Relaxed structures from a DFT study of Mn on Ga's site at the P core of the 30° Shockley partial in GaP (F-43m)

They can include metastable forms and reference structures, such as a clean host or a free molecule. Learned potentials proposed many of the starting structures, and made any amorphous part.

The defect in the perfect supercell (Ga287MnP288, charge -1, net moment 5 μB), relaxed in r2SCAN:
576
Lattice="20.0321 -18.8864 0 20.0321 18.8864 0 0 0 15.4207" pbc="T T T"
P 20.03 -16.527 0
Ga 22.255 -15.74 0
P 15.579 -13.376 0
P 22.255 -13.379 0
Ga 17.805 -12.591 0
Ga 24.482 -12.591 0
P 11.128 -10.229 0
P 17.805 -10.229 0
P 24.48 -10.232 0.001
Ga 13.354 -9.442 0
Ga 20.031 -9.444 0
P 13.354 -7.081 0
P 20.029 -7.083 0
P 26.692 -7.083 0.009
Ga 8.902 -6.294 0
Ga 15.58 -6.295 0
Ga 22.257 -6.297 0
P 8.903 -3.933 0
P 15.58 -3.934 0
P 22.259 -3.936 0
P 28.942 -3.94 -0.002
Ga 24.488 -3.152 -0.001
Ga 4.448 -3.148 0
Ga 11.128 -3.146 0
Ga 17.807 -3.148 0
P 4.45 -0.787 0
P 11.129 -0.786 0
P 17.807 -0.788 0
P 24.486 -0.789 0
P 31.155 -0.771 0.009
P 37.837 -0.789 -0.001
Ga 6.676 0.001 0
Ga 13.355 0.003 0
Ga 20.034 -0.001 0
Ga 26.714 -0.003 -0.001
P 6.677 2.361 0
P 13.355 2.362 -0.001
P 20.033 2.36 0
P 26.71 2.36 0
P 33.386 2.364 0.001
Ga 22.259 3.147 0
Ga 28.936 3.149 0
Ga 35.611 3.148 0
Ga 8.903 3.152 0
Ga 15.581 3.15 -0.001
P 8.904 5.509 -0.001
P 15.58 5.508 -0.001
P 22.258 5.508 -0.001
P 28.934 5.511 0
Ga 11.13 6.309 -0.001
Ga 17.804 6.298 0
Ga 24.483 6.295 0
Ga 31.16 6.296 0
P 17.805 8.657 -0.001
P 24.484 8.656 0
Ga 20.028 9.444 0
Ga 26.708 9.444 0
Ga 13.365 9.459 0.016
P 13.373 11.79 0.027
P 20.032 11.804 -0.001
P 26.71 11.805 0
Ga 15.568 12.575 0.016
Ga 22.255 12.59 -0.001
P 22.256 14.951 -0.001
Ga 17.793 15.732 -0.001
Ga 20.028 18.884 0
Ga 18.916 -15.741 1.927
P 18.917 -13.379 1.928
P 25.597 -13.377 1.927
Ga 14.466 -12.59 1.928
Ga 21.143 -12.592 1.928
P 14.466 -10.229 1.928
P 21.142 -10.231 1.928
P 27.824 -10.228 1.926
Ga 10.015 -9.442 1.927
Ga 16.692 -9.443 1.928
Ga 23.369 -9.444 1.928
P 10.016 -7.081 1.927
P 16.692 -7.082 1.928
P 23.361 -7.083 1.931
P 30.052 -7.079 1.92
Ga 12.241 -6.294 1.927
Ga 18.918 -6.296 1.928
Ga 25.588 -6.298 1.931
Ga 32.295 -6.311 1.92
P 5.564 -3.934 1.927
P 12.242 -3.933 1.927
P 18.92 -3.936 1.927
P 25.598 -3.936 1.928
P 32.271 -3.941 1.92
Ga 27.83 -3.154 1.919
Ga 34.494 -3.156 1.92
Ga 7.789 -3.146 1.927
Ga 14.468 -3.146 1.927
Ga 21.147 -3.149 1.927
P 1.112 -0.787 1.928
P 7.79 -0.786 1.927
P 14.468 -0.786 1.927
P 21.146 -0.788 1.927
P 27.823 -0.789 1.928
P 34.497 -0.79 1.926
Ga 3.337 0 1.927
Ga 10.016 0.002 1.927
Ga 16.695 0 1.927
Ga 23.374 -0.002 1.927
Ga 30.047 0.008 1.931
Ga 36.721 -0.004 1.926
P 3.338 2.361 1.928
P 10.016 2.361 1.927
P 16.694 2.359 1.926
P 23.372 2.36 1.927
P 30.045 2.369 1.931
P 36.724 2.359 1.927
Ga 5.564 3.15 1.927
Ga 18.92 3.148 1.927
Ga 25.598 3.146 1.927
Ga 32.273 3.149 1.928
Ga 12.242 3.152 1.927
P 12.243 5.509 1.926
P 18.92 5.507 1.927
P 25.597 5.508 1.927
P 32.273 5.511 1.928
Ga 7.792 6.3 1.926
Ga 14.473 6.289 1.933
Ga 21.145 6.295 1.927
Ga 27.822 6.297 1.927
P 14.474 8.64 1.935
P 21.146 8.656 1.927
P 27.822 8.658 1.927
Ga 16.693 9.443 1.93
Ga 23.37 9.443 1.927
Ga 10.022 9.45 1.92
P 16.711 11.803 1.935
P 23.372 11.804 1.927
Ga 18.926 12.588 1.933
Ga 25.596 12.592 1.927
P 18.919 14.95 1.926
Ga 21.141 15.737 1.927
Ga 28.943 -6.3 3.847
Ga 31.167 -3.154 3.847
P 20.031 -16.527 3.855
Ga 22.256 -15.739 3.855
P 15.579 -13.379 3.855
P 22.257 -13.378 3.855
Ga 17.804 -12.592 3.855
Ga 24.484 -12.59 3.855
P 11.128 -10.228 3.855
P 17.804 -10.231 3.855
P 24.484 -10.229 3.855
Ga 13.353 -9.442 3.855
Ga 20.03 -9.444 3.856
Ga 26.713 -9.442 3.853
P 13.353 -7.081 3.855
P 20.027 -7.083 3.857
P 26.71 -7.081 3.854
Ga 8.903 -6.294 3.854
Ga 15.579 -6.295 3.855
Ga 22.254 -6.297 3.857
P 8.903 -3.933 3.855
P 15.58 -3.934 3.855
P 22.258 -3.935 3.856
P 28.937 -3.937 3.853
P 35.61 -3.938 3.853
Ga 4.45 -3.147 3.855
Ga 11.129 -3.146 3.855
Ga 17.807 -3.149 3.854
Ga 24.487 -3.15 3.854
P 4.451 -0.786 3.855
P 11.129 -0.786 3.855
P 17.807 -0.789 3.854
P 24.484 -0.788 3.855
P 31.159 -0.788 3.854
P 37.836 -0.789 3.854
Ga 6.677 0.002 3.855
Ga 13.355 0.002 3.855
Ga 20.034 -0.001 3.854
Ga 26.712 -0.003 3.854
Ga 33.385 -0.005 3.853
P 6.678 2.362 3.855
P 13.355 2.361 3.855
P 20.033 2.359 3.854
P 26.709 2.36 3.856
P 33.385 2.359 3.855
Ga 15.584 3.143 3.857
Ga 22.259 3.147 3.854
Ga 35.61 3.145 3.855
Ga 8.904 3.152 3.855
Ga 28.934 3.151 3.857
P 8.904 5.511 3.854
P 15.585 5.499 3.859
P 22.259 5.507 3.854
P 28.933 5.513 3.857
Ga 11.132 6.301 3.854
Ga 17.808 6.294 3.856
Ga 24.484 6.295 3.854
Ga 31.16 6.297 3.855
P 11.131 8.659 3.853
P 17.81 8.653 3.856
P 24.485 8.656 3.854
Ga 13.36 9.444 3.854
Ga 20.034 9.442 3.856
Ga 26.709 9.445 3.854
P 13.356 11.803 3.864
P 20.042 11.803 3.859
P 26.711 11.806 3.854
Ga 15.582 12.585 3.854
Ga 22.262 12.591 3.857
P 22.258 14.952 3.855
Ga 17.802 15.734 3.854
Ga 20.028 18.884 3.855
Ga 18.917 -15.741 5.783
P 18.918 -13.379 5.783
P 25.597 -13.377 5.783
Ga 14.466 -12.592 5.783
Ga 21.144 -12.591 5.783
P 14.465 -10.23 5.783
P 21.144 -10.23 5.783
P 27.824 -10.228 5.783
Ga 10.015 -9.441 5.783
Ga 16.691 -9.444 5.783
Ga 23.372 -9.443 5.783
P 10.015 -7.08 5.783
P 16.689 -7.083 5.783
P 23.37 -7.082 5.783
P 30.048 -7.081 5.782
Ga 12.241 -6.294 5.783
Ga 18.915 -6.296 5.783
Ga 25.6 -6.298 5.783
Ga 32.279 -6.3 5.782
P 5.565 -3.933 5.783
P 12.241 -3.934 5.783
P 18.919 -3.935 5.783
P 25.598 -3.936 5.783
P 32.272 -3.936 5.782
Ga 27.829 -3.153 5.783
Ga 34.498 -3.155 5.783
Ga 7.79 -3.146 5.783
Ga 14.467 -3.147 5.783
Ga 21.146 -3.149 5.783
P 1.112 -0.788 5.783
P 7.79 -0.785 5.783
P 14.468 -0.787 5.783
P 21.145 -0.788 5.783
P 27.823 -0.789 5.783
P 34.497 -0.79 5.783
Ga 3.337 0 5.783
Ga 10.016 0.003 5.783
Ga 16.696 -0.004 5.783
Ga 23.372 -0.001 5.783
Ga 30.05 -0.004 5.783
Ga 36.722 -0.004 5.783
P 3.338 2.361 5.783
P 10.017 2.362 5.783
P 16.697 2.354 5.783
P 23.371 2.36 5.783
P 30.047 2.361 5.783
P 36.724 2.359 5.783
Ga 5.564 3.15 5.783
Ga 18.922 3.146 5.783
Ga 25.597 3.147 5.783
Ga 32.273 3.146 5.783
Ga 12.243 3.151 5.783
P 12.243 5.509 5.783
P 18.923 5.505 5.783
P 25.596 5.509 5.783
P 32.272 5.508 5.783
Ga 7.793 6.299 5.783
Ga 14.471 6.295 5.783
Ga 21.147 6.294 5.783
Ga 27.82 6.299 5.783
P 14.47 8.652 5.783
P 21.149 8.654 5.783
P 27.821 8.66 5.783
Ga 10.021 9.446 5.783
Ga 16.695 9.442 5.783
Ga 23.372 9.443 5.783
P 16.698 11.802 5.783
P 23.378 11.804 5.783
Ga 18.921 12.588 5.783
Ga 25.6 12.592 5.783
P 18.919 14.95 5.783
Ga 21.142 15.737 5.783
P 20.031 -16.527 7.71
Ga 22.256 -15.739 7.71
P 15.579 -13.379 7.71
P 22.257 -13.378 7.71
Ga 17.804 -12.592 7.71
Ga 24.484 -12.59 7.711
P 11.128 -10.228 7.71
P 17.804 -10.231 7.71
P 24.484 -10.229 7.71
Ga 13.353 -9.442 7.71
Ga 20.03 -9.444 7.71
Ga 26.713 -9.442 7.712
P 13.353 -7.081 7.71
P 20.027 -7.083 7.709
P 26.71 -7.081 7.711
Ga 8.903 -6.294 7.711
Ga 15.579 -6.295 7.71
Ga 22.254 -6.297 7.708
Ga 28.943 -6.3 7.718
P 8.903 -3.933 7.71
P 15.58 -3.934 7.71
P 22.258 -3.935 7.71
P 28.937 -3.937 7.712
P 35.61 -3.938 7.712
Ga 31.167 -3.154 7.718
Ga 4.45 -3.147 7.71
Ga 11.129 -3.146 7.71
Ga 17.807 -3.149 7.711
Ga 24.487 -3.15 7.711
P 4.451 -0.786 7.71
P 11.129 -0.786 7.71
P 17.807 -0.789 7.711
P 24.484 -0.788 7.71
P 31.159 -0.788 7.711
P 37.836 -0.789 7.711
Ga 6.677 0.002 7.71
Ga 13.355 0.002 7.71
Ga 20.034 -0.001 7.711
Ga 26.712 -0.003 7.711
Ga 33.385 -0.005 7.712
P 6.678 2.362 7.71
P 13.355 2.361 7.71
P 20.033 2.359 7.711
P 26.709 2.36 7.71
P 33.385 2.36 7.71
Ga 15.584 3.143 7.708
Ga 22.259 3.147 7.711
Ga 35.61 3.145 7.71
Ga 8.904 3.152 7.71
Ga 28.934 3.151 7.708
P 8.904 5.511 7.711
P 15.585 5.499 7.707
P 22.259 5.507 7.711
P 28.933 5.513 7.709
Ga 11.132 6.301 7.711
Ga 17.808 6.294 7.709
Ga 24.484 6.295 7.711
Ga 31.16 6.297 7.71
P 11.131 8.659 7.712
P 17.81 8.653 7.709
P 24.485 8.656 7.711
Ga 13.36 9.444 7.711
Ga 20.034 9.442 7.709
Ga 26.709 9.445 7.711
P 13.356 11.803 7.701
P 20.042 11.803 7.707
P 26.711 11.806 7.711
Ga 15.581 12.585 7.711
Ga 22.262 12.591 7.708
P 22.258 14.952 7.71
Ga 17.802 15.734 7.711
Ga 20.028 18.884 7.71
Ga 18.916 -15.741 9.638
P 18.917 -13.379 9.637
P 25.597 -13.377 9.638
Ga 14.466 -12.59 9.637
Ga 21.143 -12.592 9.637
P 14.466 -10.229 9.637
P 21.142 -10.231 9.637
P 27.824 -10.228 9.639
Ga 10.015 -9.442 9.638
Ga 16.692 -9.443 9.638
Ga 23.369 -9.444 9.637
P 10.016 -7.081 9.638
P 16.692 -7.082 9.638
P 23.361 -7.083 9.634
P 30.052 -7.079 9.645
Ga 12.241 -6.294 9.638
Ga 18.918 -6.296 9.638
Ga 25.588 -6.298 9.635
Ga 32.295 -6.311 9.645
P 5.564 -3.934 9.638
P 12.242 -3.933 9.638
P 18.92 -3.936 9.638
P 25.598 -3.936 9.637
P 32.271 -3.941 9.645
Ga 27.83 -3.154 9.646
Ga 34.494 -3.156 9.645
Ga 7.789 -3.146 9.638
Ga 14.468 -3.146 9.638
Ga 21.147 -3.149 9.638
P 1.112 -0.787 9.638
P 7.79 -0.786 9.638
P 14.468 -0.786 9.638
P 21.146 -0.788 9.638
P 27.823 -0.788 9.637
P 34.497 -0.79 9.639
Ga 3.337 0 9.638
Ga 10.016 0.002 9.638
Ga 16.695 0 9.638
Ga 23.374 -0.002 9.639
Ga 30.047 0.008 9.635
Ga 36.721 -0.004 9.639
P 3.338 2.361 9.638
P 10.016 2.361 9.638
P 16.694 2.359 9.639
P 23.372 2.36 9.638
P 30.045 2.369 9.634
P 36.724 2.359 9.638
Ga 5.564 3.15 9.638
Ga 18.92 3.148 9.638
Ga 25.598 3.146 9.638
Ga 32.273 3.149 9.637
Ga 12.242 3.152 9.638
P 12.243 5.509 9.639
P 18.92 5.507 9.639
P 25.597 5.508 9.638
P 32.273 5.511 9.637
Ga 7.792 6.3 9.64
Ga 14.473 6.289 9.632
Ga 21.145 6.295 9.638
Ga 27.822 6.297 9.638
P 14.474 8.64 9.63
P 21.146 8.656 9.639
P 27.822 8.658 9.638
Ga 16.693 9.443 9.635
Ga 23.37 9.443 9.638
Ga 10.022 9.45 9.645
P 16.711 11.803 9.63
P 23.372 11.804 9.639
Ga 18.926 12.588 9.632
Ga 25.596 12.592 9.638
P 18.919 14.95 9.639
Ga 21.141 15.737 9.638
Ga 13.365 9.459 11.549
P 13.373 11.79 11.538
Ga 15.568 12.575 11.549
P 20.03 -16.527 11.565
Ga 22.255 -15.74 11.565
P 15.579 -13.376 11.565
P 22.255 -13.379 11.565
Ga 17.805 -12.591 11.565
Ga 24.482 -12.591 11.565
P 11.128 -10.229 11.565
P 17.805 -10.229 11.565
P 24.48 -10.232 11.564
Ga 13.354 -9.442 11.565
Ga 20.031 -9.444 11.565
Ga 26.708 -9.442 11.568
P 13.354 -7.081 11.565
P 20.029 -7.083 11.565
P 26.692 -7.083 11.556
Ga 8.902 -6.294 11.566
Ga 15.58 -6.295 11.565
Ga 22.257 -6.297 11.565
Ga 28.927 -6.311 11.584
P 8.903 -3.933 11.566
P 15.58 -3.934 11.565
P 22.259 -3.936 11.565
P 28.942 -3.94 11.567
P 35.607 -3.941 11.571
Ga 24.488 -3.152 11.566
Ga 4.448 -3.148 11.566
Ga 11.128 -3.146 11.566
Ga 17.807 -3.148 11.566
Ga 31.172 -3.135 11.584
P 4.45 -0.787 11.565
P 11.129 -0.786 11.566
P 17.807 -0.788 11.566
P 24.486 -0.789 11.566
P 31.155 -0.771 11.556
P 37.837 -0.789 11.566
Ga 6.676 0.001 11.565
Ga 13.355 0.003 11.566
Ga 20.034 -0.001 11.566
Ga 26.714 -0.003 11.566
Ga 33.384 0 11.568
P 6.677 2.361 11.565
P 13.355 2.362 11.566
P 20.033 2.36 11.566
P 26.71 2.36 11.565
P 33.386 2.364 11.564
Ga 22.259 3.147 11.566
Ga 28.936 3.149 11.565
Ga 35.611 3.148 11.565
Ga 8.903 3.152 11.565
Ga 15.581 3.15 11.566
P 8.904 5.509 11.566
P 15.58 5.508 11.566
P 22.258 5.508 11.566
P 28.934 5.511 11.565
Ga 11.13 6.309 11.566
Ga 17.805 6.298 11.565
Ga 24.483 6.295 11.566
Ga 31.16 6.296 11.565
P 11.132 8.663 11.571
P 17.805 8.657 11.566
P 24.484 8.656 11.566
Ga 20.028 9.444 11.565
Ga 26.708 9.444 11.566
P 20.032 11.804 11.566
P 26.71 11.805 11.566
Ga 22.255 12.59 11.566
P 22.256 14.951 11.566
Ga 17.793 15.732 11.566
Ga 20.028 18.884 11.565
Ga 18.92 -15.735 13.493
P 18.919 -13.375 13.493
P 25.59 -13.385 13.493
Ga 14.466 -12.59 13.493
Ga 21.145 -12.59 13.493
P 14.466 -10.229 13.493
P 21.143 -10.23 13.493
P 27.811 -10.245 13.493
Ga 10.015 -9.442 13.493
Ga 16.692 -9.443 13.493
Ga 23.37 -9.443 13.493
Ga 30.029 -9.427 13.493
P 10.016 -7.081 13.493
P 16.692 -7.082 13.493
P 23.367 -7.083 13.493
P 30.011 -7.095 13.493
Ga 12.241 -6.294 13.493
Ga 18.918 -6.296 13.493
Ga 25.597 -6.3 13.493
Mn 32.272 -6.295 13.493
P 5.564 -3.934 13.493
P 12.242 -3.933 13.493
P 18.92 -3.935 13.493
P 25.6 -3.937 13.493
P 32.273 -3.896 13.493
Ga 27.833 -3.156 13.493
Ga 7.789 -3.146 13.493
Ga 14.468 -3.146 13.493
Ga 21.147 -3.149 13.493
Ga 34.477 -3.136 13.493
P 1.11 -0.789 13.493
P 7.79 -0.786 13.493
P 14.468 -0.786 13.493
P 21.146 -0.788 13.493
P 27.825 -0.789 13.493
P 34.509 -0.772 13.493
Ga 3.334 -0.003 13.493
Ga 10.016 0.004 13.493
Ga 16.695 0 13.493
Ga 23.374 -0.002 13.493
Ga 30.052 0.001 13.493
Ga 36.727 0.008 13.493
P 3.335 2.357 13.493
P 10.016 2.363 13.493
P 16.694 2.359 13.493
P 23.372 2.36 13.493
P 30.047 2.365 13.493
P 36.729 2.369 13.493
Ga 5.56 3.144 13.493
Ga 18.92 3.149 13.493
Ga 25.598 3.146 13.493
Ga 32.273 3.148 13.493
Ga 12.242 3.155 13.493
P 12.242 5.512 13.493
P 18.919 5.508 13.493
P 25.597 5.508 13.493
P 32.273 5.511 13.493
Ga 7.782 6.29 13.493
Ga 14.467 6.308 13.493
Ga 21.144 6.296 13.493
Ga 27.822 6.297 13.493
P 14.462 8.661 13.493
P 21.144 8.656 13.493
P 27.822 8.658 13.493
Ga 16.684 9.449 13.493
Ga 23.369 9.443 13.493
P 16.686 11.807 13.493
P 23.372 11.804 13.493
Ga 18.907 12.586 13.493
Ga 25.595 12.592 13.493
P 18.915 14.949 13.493
Ga 21.137 15.735 13.493
Ga 26.708 -9.442 15.418
Ga 28.927 -6.311 15.402
P 35.607 -3.941 15.415
Ga 31.172 -3.136 15.402
Ga 33.384 0 15.418
P 11.132 8.663 15.415
